Relaxed point defects in CaTiGeO5 (C2/c)

Each is one defect in a periodic cell, named by the atoms that it adds and removes. Nearby atoms may have rearranged, and its site needn't be the most stable one. Unless it was free, the lattice is the bulk crystal's, which may come from another functional.

La in place of one Ca atom (Ca23Ge24LaO120Ti24, charge +1), relaxed in r2SCAN:
192
Lattice="0.9159 0 13.0668 9.5474 -8.8813 -6.5152 9.5474 8.8813 -6.5152" pbc="T T T"
O 18.372 0.587 -11.399
O 15.825 0.521 -10.274
Ti 17.647 -0.046 -9.747
O 14.731 -2.6 -9.078
O 13.568 -5.039 -8.141
Ge 13.598 -1.624 -8.139
O 16.927 -0.606 -8.134
Ca 13.59 1.536 -8.13
O 13.637 3.843 -8.14
O 12.463 -2.607 -7.202
O 15.799 1.841 -7.197
O 14.365 -0.521 -6.991
O 11.051 3.928 -7.022
O 10.992 -4.986 -6.944
Ti 12.883 -4.446 -6.502
Ti 16.206 -0.005 -6.486
Ti 12.889 4.441 -6.508
O 14.722 -3.932 -6.008
O 11.399 0.517 -6.025
O 18.058 0.507 -6.004
O 9.973 -1.834 -5.835
O 16.624 -1.848 -5.807
O 13.297 2.595 -5.819
O 9.961 7.025 -5.823
La 8.827 -5.964 -4.881
O 12.163 -3.844 -4.871
Ge 8.828 -2.765 -4.882
Ge 15.494 -2.826 -4.865
Ca 12.172 -1.533 -4.885
O 8.827 0.59 -4.883
O 15.496 0.597 -4.867
Ge 12.163 1.621 -4.878
Ca 8.827 2.893 -4.883
Ca 15.493 2.901 -4.865
O 12.161 5.034 -4.883
Ge 8.828 6.045 -4.883
O 11.076 -6.284 -3.91
O 7.683 -1.832 -3.932
O 14.364 -1.848 -3.924
O 11.028 2.593 -3.938
O 7.695 7.023 -3.942
O 9.621 -3.883 -3.751
O 6.256 0.518 -3.74
O 12.932 0.513 -3.737
O 9.591 4.944 -3.738
Ti 11.507 -4.405 -3.202
Ti 8.103 0.016 -3.244
Ti 14.772 -0.003 -3.233
Ti 11.438 4.436 -3.249
O 6.664 -4.989 -2.826
O 9.954 -0.515 -2.758
O 13.287 3.93 -2.764
O 9.946 8.368 -2.751
O 13.312 -4.936 -2.73
O 16.621 -0.516 -2.737
O 6.606 3.927 -2.747
O 5.194 -2.608 -2.563
O 8.52 1.852 -2.56
O 11.85 6.288 -2.565
O 8.529 -7.05 -2.548
O 11.874 -2.581 -2.533
O 15.189 1.849 -2.547
Ca 10.736 -7.347 -1.59
Ge 7.382 -6.064 -1.614
O 10.711 -5.035 -1.628
Ca 7.393 -2.896 -1.614
Ca 14.086 -2.89 -1.587
Ge 4.06 -1.625 -1.628
Ge 10.719 -1.611 -1.606
Ge 17.4 -1.623 -1.601
O 7.39 -0.596 -1.616
O 14.053 -0.593 -1.606
Ca 4.066 1.536 -1.637
Ca 10.719 1.546 -1.612
Ca 17.385 1.535 -1.627
Ge 7.386 2.822 -1.614
Ge 14.044 2.82 -1.621
O 10.728 3.847 -1.613
Ca 7.379 5.966 -1.603
Ge 10.721 7.258 -1.614
O 2.926 -2.599 -0.689
O 9.592 -2.598 -0.673
O 6.257 1.843 -0.676
O 12.924 1.849 -0.666
O 9.588 6.287 -0.672
O 16.272 -2.592 -0.649
O 8.147 -4.949 -0.483
O 4.823 -0.515 -0.486
O 11.482 -0.504 -0.464
O 18.176 -0.511 -0.466
O 8.155 3.929 -0.474
O 14.808 3.946 -0.486
Ti 10 -4.441 0.022
Ti 6.671 -0.003 0.015
Ti 13.327 -0.002 0.026
Ti 10.004 4.439 0.019
O 5.186 -3.933 0.509
O 11.843 -3.935 0.511
O 1.828 0.522 0.513
O 8.514 0.509 0.512
O 15.182 0.494 0.518
O 11.851 4.951 0.514
O 10.413 -6.29 0.705
O 7.087 -1.85 0.706
O 13.745 -1.85 0.712
O 3.76 2.589 0.7
O 10.414 2.593 0.706
O 17.041 2.596 0.696
O 9.284 -3.849 1.65
Ge 5.959 -2.828 1.648
Ca 2.628 -1.548 1.637
O 5.946 0.598 1.642
Ge 2.644 1.607 1.643
Ca 5.966 2.899 1.639
O 9.285 5.036 1.65
Ge 9.285 -7.269 1.651
Ca 12.622 -5.979 1.651
Ge 12.613 -2.827 1.653
Ca 15.944 -1.551 1.666
Ca 9.287 -1.538 1.651
O 12.626 0.599 1.658
Ge 9.286 1.616 1.651
Ge 15.928 1.605 1.661
Ca 12.604 2.9 1.66
Ge 12.626 6.056 1.651
Ca 9.287 7.334 1.651
O 8.157 -6.291 2.596
O 4.826 -1.85 2.587
O 11.485 -1.848 2.595
O 8.157 2.593 2.594
O 14.81 2.591 2.6
O 11.496 7.034 2.593
O 10.062 -8.373 2.792
O 6.726 -3.935 2.792
O 13.384 -3.932 2.793
O 3.389 0.496 2.785
O 10.058 0.51 2.791
O 6.719 4.95 2.789
O 13.399 4.951 2.794
Ti 8.568 -4.443 3.284
Ti 15.229 -4.442 3.295
Ti 5.245 -0.003 3.274
Ti 11.902 -0.002 3.285
Ti 8.567 4.438 3.282
Ti 15.234 4.433 3.291
O 10.426 -4.951 3.779
O 7.09 -0.507 3.764
O 13.75 -0.515 3.786
O 10.418 3.928 3.772
O 12.321 -7.042 3.982
O 8.981 -2.598 3.973
O 5.649 1.848 3.965
O 12.317 1.844 3.977
O 8.984 6.286 3.972
Ge 11.191 -6.063 4.913
O 7.863 -5.035 4.931
Ca 4.489 -2.889 4.887
Ca 11.184 -2.895 4.912
Ge 7.855 -1.612 4.907
O 4.52 -0.593 4.905
O 11.183 -0.595 4.917
Ca 7.852 1.545 4.911
Ge 4.528 2.819 4.92
Ge 11.186 2.822 4.913
O 7.847 3.846 4.915
Ca 11.194 5.966 4.903
O 10.045 -7.048 5.848
O 6.7 -2.583 5.835
O 3.384 1.848 5.848
O 10.053 1.852 5.86
O 1.951 -0.514 6.037
O 8.619 -0.514 6.057
O 5.286 3.929 6.062
Ti 7.063 -4.404 6.51
Ti 3.801 -0.004 6.533
Ti 10.468 0.016 6.545
Ti 10.475 8.835 6.53
Ti 7.135 4.436 6.551
O 5.64 0.511 7.039
O 8.982 4.942 7.041
O 8.95 -3.886 7.057
O 4.209 -1.848 7.225
O 7.543 2.592 7.238
O 6.409 -3.844 8.171
Ca 6.402 -1.532 8.187
O 3.076 0.597 8.167
Ge 6.408 1.621 8.179
O 6.409 5.033 8.183
O 5.273 2.594 9.119
Ti 2.368 -0.005 9.785
O 4.209 -0.521 10.29
O 1.646 -0.606 11.436

La in place of one Ca atom (Ca9Ge10LaO50Ti10, charge +1), relaxed in HSE06:
80
Lattice="6.2123 4.4406 -6.5213 7.1282 4.4406 6.5455 10.0054 -4.4406 0.0182" pbc="T T T"
O 15.495 0.582 -4.871
Ge 12.14 1.6 -4.892
Ca 8.829 2.879 -4.877
O 4.378 2.584 -3.943
O 11.038 2.589 -3.944
O 12.961 0.516 -3.776
O 9.629 4.934 -3.759
Ti 11.456 4.426 -3.257
Ti 8.114 -0.006 -3.247
Ti 14.77 -0.045 -3.222
O 13.333 3.884 -2.809
O 9.959 -0.507 -2.739
O 6.599 3.928 -2.739
O 8.514 1.844 -2.573
O 11.864 6.27 -2.562
O 15.191 1.83 -2.549
Ge 10.731 -1.618 -1.618
O 7.42 -0.58 -1.607
O 14.022 -0.59 -1.614
Ca 4.039 1.55 -1.642
Ca 17.403 1.546 -1.578
Ca 10.722 1.551 -1.616
Ge 7.399 2.824 -1.629
Ge 14.053 2.807 -1.607
Ge 20.758 2.812 -1.597
O 10.778 3.854 -1.618
O 17.381 3.857 -1.623
Ca 14.077 5.984 -1.631
O 9.605 -2.605 -0.67
O 12.929 1.827 -0.676
O 6.261 1.85 -0.695
O 9.614 6.282 -0.687
O 16.275 6.284 -0.664
O 4.821 -0.488 -0.525
O 8.198 3.922 -0.513
O 14.826 3.927 -0.494
O 21.529 3.917 -0.468
O 11.466 -0.546 -0.425
Ti 6.615 0.032 -0.022
Ti 13.339 -0.003 0.049
Ti 10.025 4.449 0.002
Ti 16.661 4.438 0.034
Ti 13.364 8.832 0
O 1.827 0.519 0.53
O 8.492 0.54 0.54
O 15.168 0.506 0.539
O 18.502 4.932 0.53
O 11.846 4.954 0.53
O 7.04 -1.845 0.678
O 13.757 -1.847 0.716
O 10.426 2.61 0.688
O 17.072 2.589 0.701
O 13.752 7.028 0.716
O 5.956 0.586 1.631
Ge 2.647 1.604 1.642
Ge 9.296 1.668 1.641
Ca 12.634 2.895 1.644
Ca 19.294 2.891 1.647
O 9.29 5.027 1.638
La 9.288 -1.537 1.652
O 12.625 0.588 1.66
Ge 15.956 1.616 1.657
Ca 5.955 2.894 1.65
O 15.959 5.017 1.655
Ge 12.631 6.047 1.659
O 11.54 -1.845 2.615
O 8.162 2.615 2.587
O 14.842 2.594 2.608
O 10.09 0.549 2.759
O 16.745 0.517 2.783
O 13.413 4.944 2.783
Ti 11.961 0.023 3.332
Ti 8.572 4.458 3.258
O 13.764 -0.504 3.809
O 10.399 3.917 3.772
O 12.323 1.847 3.996
O 18.978 1.845 3.986
Ca 14.538 1.554 4.916
Ge 11.172 2.825 4.91
O 7.86 3.85 4.913

La in place of one Ca atom (Ca9Ge10LaO50Ti10, atomic moments summing to 0.9 μB), loosely relaxed in HSE06:
80
Lattice="6.2123 4.4406 -6.5213 7.1282 4.4406 6.5455 10.0054 -4.4406 0.0182" pbc="T T T"
O 15.489 0.594 -4.877
Ge 12.141 1.575 -4.884
Ca 8.856 2.883 -4.907
O 4.386 2.585 -3.943
O 11.045 2.581 -3.939
O 12.95 0.487 -3.762
O 9.614 4.93 -3.747
Ti 11.464 4.431 -3.284
Ti 8.108 -0.01 -3.226
Ti 14.773 -0.043 -3.218
O 9.98 -0.502 -2.756
O 13.34 3.882 -2.805
O 6.613 3.958 -2.756
O 8.508 1.85 -2.582
O 15.187 1.831 -2.55
O 11.868 6.275 -2.547
O 7.44 -0.617 -1.662
Ge 10.739 -1.618 -1.63
O 14.028 -0.589 -1.61
Ca 4.063 1.533 -1.617
Ca 10.694 1.55 -1.587
Ca 17.407 1.55 -1.586
Ge 7.39 2.838 -1.635
Ge 14.044 2.799 -1.605
Ge 20.759 2.818 -1.596
O 10.775 3.846 -1.605
O 17.384 3.843 -1.626
Ca 14.073 5.977 -1.643
O 9.608 -2.603 -0.684
O 12.917 1.818 -0.68
O 6.224 1.916 -0.723
O 16.245 6.248 -0.69
O 9.612 6.293 -0.686
O 4.707 -0.484 -0.502
O 8.211 3.939 -0.527
O 14.812 3.908 -0.481
O 21.531 3.919 -0.463
O 11.471 -0.555 -0.429
Ti 6.633 0.024 -0.016
Ti 10.039 4.45 -0.021
Ti 16.647 4.436 0.05
Ti 13.333 -0.008 0.056
O 1.819 0.533 0.533
O 15.166 0.505 0.531
O 8.6 0.557 0.512
O 18.492 4.905 0.542
O 11.86 4.98 0.514
O 7.07 -1.92 0.697
O 13.753 -1.841 0.734
O 10.46 2.645 0.72
O 17.074 2.577 0.698
O 13.766 7.042 0.722
La 9.267 -1.505 1.635
Ge 9.324 1.68 1.646
Ca 5.972 2.885 1.611
O 9.288 5.034 1.636
O 15.967 5.026 1.638
O 5.95 0.611 1.688
O 12.618 0.591 1.659
Ge 2.641 1.607 1.654
Ge 15.957 1.608 1.654
Ca 12.642 2.902 1.651
Ca 19.291 2.88 1.656
Ge 12.641 6.057 1.656
O 11.528 -1.842 2.615
O 8.16 2.615 2.574
O 14.84 2.59 2.59
O 16.741 0.507 2.779
O 10.091 0.567 2.793
O 13.41 4.941 2.771
Ti 8.585 4.449 3.241
Ti 11.947 0.03 3.35
O 10.392 3.881 3.734
O 13.763 -0.499 3.813
O 12.322 1.842 4.014
O 18.988 1.837 3.987
Ca 14.528 1.552 4.93
Ge 11.153 2.819 4.919
O 7.865 3.849 4.915
Ti 7.155 4.4 6.519

In in place of one Ca atom (Ca9Ge10InO50Ti10, charge +1), loosely relaxed in r2SCAN:
80
Lattice="6.2123 4.4406 -6.5213 7.1282 4.4406 6.5455 10.0054 -4.4406 0.0182" pbc="T T T"
O 15.501 0.713 -4.881
Ge 12.185 1.619 -4.864
Ca 8.836 2.89 -4.868
O 4.359 2.614 -3.979
O 11.048 2.61 -3.942
O 12.909 0.482 -3.723
O 9.588 4.992 -3.737
Ti 14.763 -0.023 -3.256
Ti 8.109 -0.011 -3.238
Ti 11.437 4.46 -3.244
O 9.947 -0.521 -2.764
O 6.626 3.925 -2.792
O 15.178 1.921 -2.654
O 13.261 3.971 -2.725
O 8.532 1.839 -2.559
O 11.857 6.299 -2.552
Ca 10.76 1.542 -1.65
Ge 10.738 -1.6 -1.614
O 7.386 -0.618 -1.613
O 14.136 -0.567 -1.615
Ca 17.384 1.534 -1.599
Ca 4.057 1.554 -1.612
Ge 7.4 2.832 -1.639
Ge 14.07 2.85 -1.631
Ge 20.73 2.818 -1.582
O 10.711 3.846 -1.618
O 17.417 3.831 -1.615
Ca 14.044 5.987 -1.607
O 6.312 1.828 -0.662
O 12.96 1.861 -0.677
O 9.596 6.282 -0.659
O 16.243 6.286 -0.671
O 9.624 -2.517 -0.585
O 4.873 -0.587 -0.453
O 11.551 -0.47 -0.534
O 8.154 3.941 -0.49
O 14.852 3.938 -0.483
O 21.494 3.961 -0.471
Ti 6.655 0.001 0.015
Ti 13.355 0.025 0.032
Ti 10 4.42 0.008
Ti 16.679 4.451 0.034
Ti 13.365 8.859 0.021
O 1.876 0.469 0.47
O 15.205 0.518 0.521
O 11.851 4.937 0.515
O 18.541 5.007 0.491
O 8.585 0.339 0.553
O 13.751 -1.847 0.687
O 10.4 2.555 0.707
O 17.096 2.606 0.717
O 13.736 7.054 0.731
O 7.193 -1.842 0.813
In 9.292 -1.594 1.643
O 5.962 0.61 1.639
O 12.624 0.597 1.645
Ge 2.606 1.611 1.6
Ge 9.291 1.55 1.648
Ca 12.633 2.898 1.633
Ge 15.968 1.627 1.663
Ca 5.951 2.911 1.661
Ca 19.281 2.904 1.652
O 9.291 5.031 1.655
O 15.96 5.025 1.659
Ge 12.616 6.042 1.656
O 11.403 -1.847 2.472
O 8.197 2.559 2.604
O 14.825 2.585 2.611
O 9.996 0.322 2.727
O 16.739 0.515 2.803
O 13.387 4.957 2.81
Ti 11.926 -0.021 3.297
Ti 8.583 4.45 3.267
O 13.726 -0.564 3.754
O 10.417 3.967 3.831
O 12.257 1.826 3.932
O 18.988 1.847 3.996
Ca 14.528 1.539 4.924
Ge 11.174 2.814 4.925
O 7.808 3.868 4.911

In in place of one Ca atom (Ca9Ge10InO50Ti10, atomic moments summing to 0.8 μB), loosely relaxed in r2SCAN:
80
Lattice="6.2123 4.4406 -6.5213 7.1282 4.4406 6.5455 10.0054 -4.4406 0.0182" pbc="T T T"
O 15.503 0.663 -4.878
Ge 12.176 1.615 -4.872
Ca 8.834 2.9 -4.877
O 4.368 2.593 -3.963
O 11.043 2.597 -3.937
O 12.933 0.499 -3.734
O 9.597 4.966 -3.735
Ti 14.783 -0.018 -3.236
Ti 11.45 4.451 -3.247
O 9.955 -0.519 -2.767
O 6.637 3.923 -2.792
O 13.276 3.942 -2.726
O 8.526 1.84 -2.561
O 15.195 1.851 -2.553
O 11.864 6.29 -2.551
Ge 10.733 -1.617 -1.624
O 7.39 -0.606 -1.626
O 14.096 -0.593 -1.609
Ca 4.054 1.54 -1.623
Ca 10.737 1.54 -1.631
Ca 17.397 1.536 -1.599
Ge 7.391 2.823 -1.631
Ge 14.067 2.829 -1.609
Ge 20.734 2.825 -1.596
O 10.713 3.84 -1.62
O 17.416 3.833 -1.599
Ca 14.068 5.982 -1.615
O 9.603 -2.592 -0.68
O 6.257 1.849 -0.692
O 12.938 1.852 -0.665
O 9.597 6.284 -0.679
O 16.266 6.285 -0.671
O 4.817 -0.509 -0.484
O 11.524 -0.496 -0.517
O 8.153 3.93 -0.485
O 14.845 3.933 -0.473
O 21.501 3.925 -0.444
Ti 6.668 0.003 0.006
Ti 13.342 0.006 0.031
Ti 10.005 4.431 0.007
Ti 16.682 4.447 0.033
Ti 13.347 8.867 0.018
O 1.855 0.495 0.495
O 8.527 0.476 0.507
O 15.199 0.51 0.516
O 11.851 4.938 0.513
O 18.535 4.967 0.516
O 7.11 -1.844 0.719
O 13.749 -1.849 0.706
O 10.412 2.579 0.704
O 17.097 2.598 0.722
O 13.755 7.03 0.712
In 9.289 -1.595 1.646
O 5.95 0.603 1.642
O 12.625 0.594 1.649
Ge 2.613 1.613 1.629
Ge 9.288 1.594 1.645
Ca 5.951 2.904 1.644
O 9.284 5.037 1.642
Ge 12.625 6.047 1.648
Ge 15.965 1.617 1.658
Ca 12.621 2.893 1.656
Ca 19.299 2.899 1.652
O 15.966 5.04 1.658
O 11.471 -1.848 2.578
O 8.163 2.582 2.585
O 14.829 2.591 2.596
O 10.051 0.484 2.794
O 16.732 0.509 2.801
O 13.396 4.947 2.791
Ti 11.907 -0.005 3.298
Ti 8.577 4.438 3.27
Ti 15.24 4.432 3.296
O 13.769 -0.508 3.776
O 10.42 3.926 3.769
O 12.323 1.849 3.978
O 18.992 1.844 3.983
Ca 14.524 1.536 4.917
Ge 11.189 2.824 4.916
O 7.849 3.848 4.907

In in place of one Ca atom (Ca23Ge24InO120Ti24, charge -1), relaxed in r2SCAN:
192
Lattice="0.9159 0 13.0668 9.5474 -8.8813 -6.5152 9.5474 8.8813 -6.5152" pbc="T T T"
O 18.38 0.568 -11.394
O 15.835 0.546 -10.263
Ti 17.67 0 -9.741
O 14.732 -2.587 -9.071
O 13.635 -5.033 -8.13
Ge 13.599 -1.611 -8.129
O 16.908 -0.62 -8.123
Ca 13.606 1.55 -8.135
O 13.574 3.848 -8.143
O 12.462 -2.587 -7.196
O 15.8 1.848 -7.169
O 11.067 -4.95 -7.057
O 14.361 -0.505 -6.982
O 11.028 3.936 -6.995
Ti 12.875 -4.434 -6.504
Ti 9.547 -0.002 -6.505
Ti 16.216 -0.005 -6.496
Ti 12.883 4.445 -6.511
O 14.73 -3.921 -6.004
O 11.399 0.519 -6.02
O 18.061 0.499 -5.991
O 9.973 -1.816 -5.81
O 16.633 -1.847 -5.794
O 13.296 2.6 -5.812
O 9.965 7.021 -5.832
In 8.831 -6 -4.881
O 12.157 -3.845 -4.876
Ge 8.831 -2.807 -4.879
Ge 15.494 -2.818 -4.858
Ca 12.156 -1.539 -4.856
O 8.83 0.61 -4.879
O 15.496 0.599 -4.857
Ge 12.163 1.622 -4.874
Ca 8.83 2.905 -4.878
Ca 15.495 2.9 -4.865
O 12.155 5.049 -4.88
Ge 8.83 6.063 -4.878
O 7.689 -1.817 -3.946
O 14.367 -1.835 -3.92
O 11.027 2.597 -3.938
O 7.697 7.023 -3.923
O 11.14 -6.272 -3.811
O 6.263 0.52 -3.736
O 12.927 0.517 -3.726
O 9.596 4.949 -3.738
O 9.678 -3.682 -3.603
Ti 4.785 -4.435 -3.254
Ti 8.114 -0.002 -3.252
Ti 11.441 4.444 -3.252
Ti 11.455 -4.398 -3.213
Ti 14.776 0.011 -3.23
Ti 4.779 4.445 -3.247
O 6.634 3.934 -2.762
O 13.28 3.921 -2.776
O 9.968 8.366 -2.754
O 6.593 -4.951 -2.7
O 13.34 -4.878 -2.716
O 9.964 -0.504 -2.748
O 16.626 -0.508 -2.736
O 5.2 -2.588 -2.562
O 8.532 1.852 -2.555
O 11.855 6.289 -2.555
O 11.932 -2.556 -2.5
O 15.186 1.862 -2.539
O 8.535 -7.111 -2.434
Ca 10.743 -7.324 -1.597
Ge 7.395 -6.064 -1.594
O 10.734 -5.017 -1.588
Ca 7.435 -2.896 -1.647
Ca 14.084 -2.884 -1.578
Ge 4.064 -1.612 -1.628
Ge 10.742 -1.611 -1.609
Ge 17.396 -1.616 -1.598
O 7.398 -0.589 -1.613
O 14.069 -0.577 -1.591
Ca 4.054 1.549 -1.62
Ca 10.73 1.546 -1.61
Ca 17.382 1.556 -1.604
Ge 7.396 2.825 -1.619
Ge 14.056 2.849 -1.603
O 10.73 3.848 -1.61
Ca 7.387 5.977 -1.611
Ge 10.73 7.266 -1.607
O 2.931 -2.587 -0.686
O 16.272 -2.593 -0.651
O 6.261 1.851 -0.679
O 12.937 1.863 -0.653
O 9.594 6.291 -0.668
O 9.614 -2.577 -0.65
O 8.165 -4.942 -0.467
O 4.825 -0.503 -0.481
O 11.492 -0.49 -0.462
O 18.158 -0.517 -0.451
O 8.162 3.93 -0.473
O 14.785 4.006 -0.494
Ti 10.009 -4.432 0.031
Ti 6.674 0.004 0.014
Ti 13.338 0.008 0.037
Ti 20.004 -0.002 0.025
Ti 10.009 4.443 0.02
O 5.178 -3.929 0.501
O 11.858 -3.937 0.541
O 1.829 0.545 0.508
O 8.523 0.517 0.513
O 11.851 4.957 0.517
O 15.174 0.488 0.563
O 16.979 2.607 0.603
O 10.421 -6.287 0.722
O 7.087 -1.843 0.701
O 13.752 -1.842 0.731
O 3.749 2.602 0.7
O 10.423 2.599 0.716
Ge 5.955 -2.823 1.637
Ca 2.612 -1.53 1.631
O 5.963 0.61 1.643
Ca 5.949 2.911 1.648
Ge 9.288 -7.269 1.655
Ca 12.626 -5.98 1.664
O 9.288 -3.824 1.654
Ge 12.624 -2.822 1.673
Ca 9.29 -1.532 1.656
Ca 15.969 -1.532 1.68
O 12.614 0.611 1.667
Ge 2.619 1.633 1.652
Ge 9.288 1.623 1.655
Ge 15.958 1.63 1.66
Ca 12.626 2.911 1.664
O 9.288 5.037 1.654
Ge 12.631 6.064 1.652
Ca 9.29 7.339 1.656
O 8.156 -6.286 2.587
O 4.826 -1.843 2.578
O 11.492 -1.841 2.609
O 8.154 2.599 2.594
O 14.828 2.601 2.61
O 11.492 7.035 2.589
O 10.065 -8.379 2.788
O 6.718 -3.937 2.772
O 13.4 -3.927 2.811
O 3.403 0.492 2.751
O 10.056 0.519 2.8
O 6.726 4.958 2.793
O 13.394 4.961 2.799
Ti 8.568 -4.433 3.279
Ti 5.24 0.008 3.273
Ti 11.904 0.005 3.296
Ti 8.568 4.443 3.289
O 10.415 -4.944 3.773
O 7.085 -0.491 3.772
O 13.754 -0.501 3.792
O 10.417 3.93 3.78
O 12.326 -7.034 3.965
O 8.966 -2.578 3.96
O 5.641 1.861 3.965
O 12.318 1.852 3.99
O 8.984 6.291 3.977
Ge 11.182 -6.064 4.904
O 7.85 -5.017 4.898
Ca 4.497 -2.883 4.884
Ge 7.837 -1.613 4.918
O 4.509 -0.578 4.901
O 11.182 -0.589 4.924
Ca 7.846 1.546 4.92
Ge 4.521 2.849 4.912
Ge 11.182 2.826 4.928
O 7.852 3.848 4.92
Ca 11.194 5.977 4.92
Ca 11.145 -2.895 4.956
O 10.043 -7.111 5.746
O 6.647 -2.557 5.809
O 3.393 1.862 5.85
O 10.047 1.852 5.864
O 1.952 -0.508 6.048
O 8.614 -0.505 6.056
O 5.299 3.923 6.082
Ti 7.12 -4.401 6.523
Ti 3.802 0.01 6.541
Ti 7.136 4.443 6.561
O 8.897 -3.684 6.915
O 5.651 0.515 7.037
O 8.982 4.949 7.049
O 4.211 -1.835 7.23
O 7.55 2.596 7.247
O 6.419 -3.847 8.184
Ca 6.424 -1.54 8.166
O 3.083 0.599 8.169
Ge 6.414 1.622 8.185
O 6.423 5.048 8.189
O 5.281 2.6 9.121
Ti 2.362 -0.005 9.808
O 4.219 -0.505 10.292
O 1.672 -0.621 11.434

In in place of one Ca atom (Ca9Ge10InO50Ti10, charge +1), loosely relaxed in HSE06:
80
Lattice="6.2123 4.4406 -6.5213 7.1282 4.4406 6.5455 10.0054 -4.4406 0.0182" pbc="T T T"
O 15.503 0.714 -4.88
Ge 12.185 1.619 -4.863
Ca 8.838 2.877 -4.867
O 4.374 2.621 -3.982
O 11.059 2.611 -3.94
O 9.599 4.99 -3.753
O 12.925 0.478 -3.745
Ti 8.112 -0.01 -3.239
Ti 14.76 -0.024 -3.244
Ti 11.439 4.458 -3.244
O 6.614 3.928 -2.777
O 9.935 -0.522 -2.744
O 15.168 1.919 -2.657
O 13.249 3.974 -2.707
O 8.522 1.836 -2.561
O 11.846 6.294 -2.552
Ge 10.738 -1.599 -1.611
O 7.385 -0.606 -1.615
O 14.133 -0.552 -1.613
Ca 17.384 1.544 -1.591
Ca 4.055 1.569 -1.612
Ca 10.762 1.551 -1.65
Ge 7.399 2.833 -1.642
Ge 20.73 2.817 -1.582
Ge 14.071 2.854 -1.633
O 17.422 3.842 -1.615
O 10.711 3.856 -1.618
Ca 14.045 5.999 -1.608
O 6.321 1.827 -0.664
O 12.973 1.861 -0.678
O 9.608 6.277 -0.657
O 16.253 6.28 -0.67
O 9.635 -2.52 -0.579
O 11.564 -0.468 -0.554
O 4.886 -0.589 -0.471
O 8.167 3.94 -0.51
O 14.866 3.939 -0.502
O 21.504 3.962 -0.486
Ti 6.657 0.004 0.013
Ti 13.351 0.029 0.035
Ti 10.001 4.416 0.008
Ti 16.679 4.451 0.035
O 1.86 0.467 0.491
O 15.19 0.516 0.543
O 11.839 4.933 0.535
O 18.532 5.005 0.508
O 8.567 0.338 0.566
O 13.737 -1.842 0.687
O 10.386 2.553 0.708
O 17.087 2.61 0.718
O 13.722 7.06 0.731
O 7.184 -1.84 0.812
In 9.29 -1.585 1.645
O 5.958 0.597 1.637
O 12.625 0.586 1.647
Ge 9.291 1.539 1.648
Ge 2.606 1.61 1.6
Ca 12.632 2.883 1.634
Ge 15.97 1.625 1.664
Ca 5.952 2.896 1.659
Ca 19.281 2.886 1.653
O 9.292 5.015 1.655
O 15.963 5.015 1.658
Ge 12.617 6.039 1.656
O 11.411 -1.845 2.474
O 8.211 2.559 2.603
O 14.837 2.59 2.609
O 10.009 0.32 2.716
O 16.753 0.512 2.783
O 13.403 4.955 2.789
Ti 11.922 -0.016 3.299
Ti 8.585 4.45 3.262
O 13.712 -0.564 3.775
O 12.246 1.827 3.931
O 10.405 3.969 3.851
O 18.973 1.842 3.996
Ca 14.529 1.551 4.916
Ge 11.172 2.814 4.926
O 7.809 3.881 4.909
Ti 7.154 4.418 6.531

In in place of one Ca atom (Ca9Ge10InO50Ti10, atomic moments summing to 0.8 μB), relaxed in HSE06:
80
Lattice="6.2123 4.4406 -6.5213 7.1282 4.4406 6.5455 10.0054 -4.4406 0.0182" pbc="T T T"
O 15.507 0.62 -4.88
Ge 12.176 1.614 -4.874
Ca 8.837 2.886 -4.878
O 4.38 2.594 -3.961
O 11.053 2.596 -3.938
O 12.953 0.501 -3.755
O 9.613 4.955 -3.761
Ti 14.779 -0.025 -3.221
Ti 11.452 4.443 -3.248
O 6.624 3.925 -2.766
O 9.942 -0.518 -2.748
O 13.261 3.935 -2.705
O 8.513 1.838 -2.566
O 11.852 6.283 -2.559
O 15.186 1.83 -2.538
Ge 10.733 -1.619 -1.627
O 7.394 -0.596 -1.628
O 14.09 -0.591 -1.608
Ca 4.048 1.547 -1.622
Ca 10.727 1.547 -1.616
Ca 17.399 1.548 -1.595
Ge 7.391 2.821 -1.627
Ge 14.067 2.824 -1.607
Ge 20.734 2.822 -1.602
O 10.712 3.849 -1.621
O 17.415 3.847 -1.599
Ca 14.084 5.986 -1.636
O 9.615 -2.613 -0.695
O 6.258 1.843 -0.696
O 12.948 1.846 -0.661
O 9.61 6.279 -0.679
O 16.285 6.284 -0.664
O 4.839 -0.506 -0.508
O 11.54 -0.502 -0.538
O 8.169 3.928 -0.501
O 14.86 3.932 -0.495
O 21.519 3.92 -0.47
Ti 6.676 0.011 0.005
Ti 13.338 0.007 0.036
Ti 10.011 4.428 0.006
Ti 16.681 4.446 0.037
O 1.843 0.501 0.508
O 8.502 0.543 0.487
O 15.182 0.507 0.538
O 11.841 4.94 0.53
O 18.523 4.956 0.541
O 7.091 -1.845 0.703
O 13.74 -1.844 0.712
O 10.412 2.594 0.707
O 17.086 2.598 0.72
O 13.749 7.032 0.712
In 9.29 -1.646 1.641
O 5.959 0.583 1.642
O 12.618 0.579 1.649
Ge 2.615 1.613 1.632
Ge 9.291 1.605 1.645
Ca 5.952 2.889 1.642
O 9.285 5.028 1.64
Ge 12.627 6.046 1.648
Ge 15.965 1.615 1.658
Ca 12.619 2.881 1.659
Ca 19.3 2.886 1.653
O 15.964 5.026 1.657
O 11.493 -1.847 2.594
O 8.167 2.597 2.576
O 14.838 2.594 2.594
O 10.075 0.549 2.814
O 16.743 0.51 2.785
O 13.408 4.944 2.773
Ti 11.897 0.004 3.303
Ti 8.578 4.439 3.258
Ti 15.238 4.432 3.296
O 13.748 -0.509 3.794
O 10.407 3.924 3.787
O 12.323 1.845 3.983
O 18.982 1.839 3.978
Ca 14.529 1.545 4.914
Ge 11.193 2.824 4.915
O 7.857 3.849 4.904
Ti 7.144 4.415 6.523
